Relaxed crystal structures

CsBaInTe3 (Cmcm), relaxed in PBE:
{"group": "Cmcm", "cell": {"a": 4.826, "b": 17.367, "c": 13.608}, "sites": [["Cs", "4c", 0, 0.2534, 0.25], ["Ba", "4a", 0, 0, 0], ["In", "4c", 0, 0.5433, 0.25], ["Te", "4c", 0, 0.9409, 0.25], ["Te", "8f", 0, 0.3689, 0.5795]]}

CsTlBaTe3 (Cmcm), relaxed in PBE:
{"group": "Cmcm", "cell": {"a": 4.906, "b": 17.234, "c": 13.533}, "sites": [["Cs", "4c", 0, 0.254, 0.25], ["Ba", "4a", 0, 0, 0], ["Tl", "4c", 0, 0.545, 0.25], ["Te", "4c", 0, 0.9383, 0.25], ["Te", "8f", 0, 0.3661, 0.5735]]}

RbBaInTe3 (Cmcm), relaxed in PBE:
{"group": "Cmcm", "cell": {"a": 4.792, "b": 16.601, "c": 13.627}, "sites": [["Rb", "4c", 0, 0.2504, 0.25], ["Ba", "4a", 0, 0, 0], ["In", "4c", 0, 0.5434, 0.25], ["Te", "4c", 0, 0.9359, 0.25], ["Te", "8f", 0, 0.3627, 0.5813]]}

CsBaSnSbTe2 (Cmcm), relaxed in PBE:
{"group": "Cmcm", "cell": {"a": 4.735, "b": 17.743, "c": 13.762}, "sites": [["Cs", "4c", 0, 0.2492, 0.25], ["Ba", "4a", 0, 0, 0], ["Sn", "4c", 0, 0.5312, 0.25], ["Sb", "4c", 0, 0.9342, 0.25], ["Te", "8f", 0, 0.3721, 0.5876]]}

CsEuInTe3 (Cmcm), relaxed in PBE:
{"group": "Cmcm", "cell": {"a": 4.733, "b": 17.461, "c": 12.531}, "sites": [["Cs", "4c", 0, 0.2489, 0.25], ["Eu", "4a", 0, 0, 0], ["In", "4c", 0, 0.5357, 0.25], ["Te", "4c", 0, 0.9354, 0.25], ["Te", "8f", 0, 0.3767, 0.5632]]}

CsLaYbTe3 (Cmcm), relaxed in PBE:
{"group": "Cmcm", "cell": {"a": 4.977, "b": 17.276, "c": 12.567}, "sites": [["Cs", "4c", 0, 0.2525, 0.25], ["La", "4a", 0, 0, 0], ["Yb", "4c", 0, 0.5282, 0.25], ["Te", "4c", 0, 0.9316, 0.25], ["Te", "8f", 0, 0.38, 0.5486]]}

YbTe (F-43m), relaxed in PBE:
{"group": "F-43m", "cell": {"a": 7.084}, "sites": [["Yb", "4a", 0, 0, 0], ["Te", "4c", 0.25, 0.25, 0.25]]}

CsTlSnTe3 (Cmcm), relaxed in PBE:
{"group": "Cmcm", "cell": {"a": 4.775, "b": 17.443, "c": 13.097}, "sites": [["Cs", "4c", 0, 0.2567, 0.25], ["Tl", "4a", 0, 0, 0], ["Sn", "4c", 0, 0.5427, 0.25], ["Te", "4c", 0, 0.9438, 0.25], ["Te", "8f", 0, 0.3692, 0.5765]]}
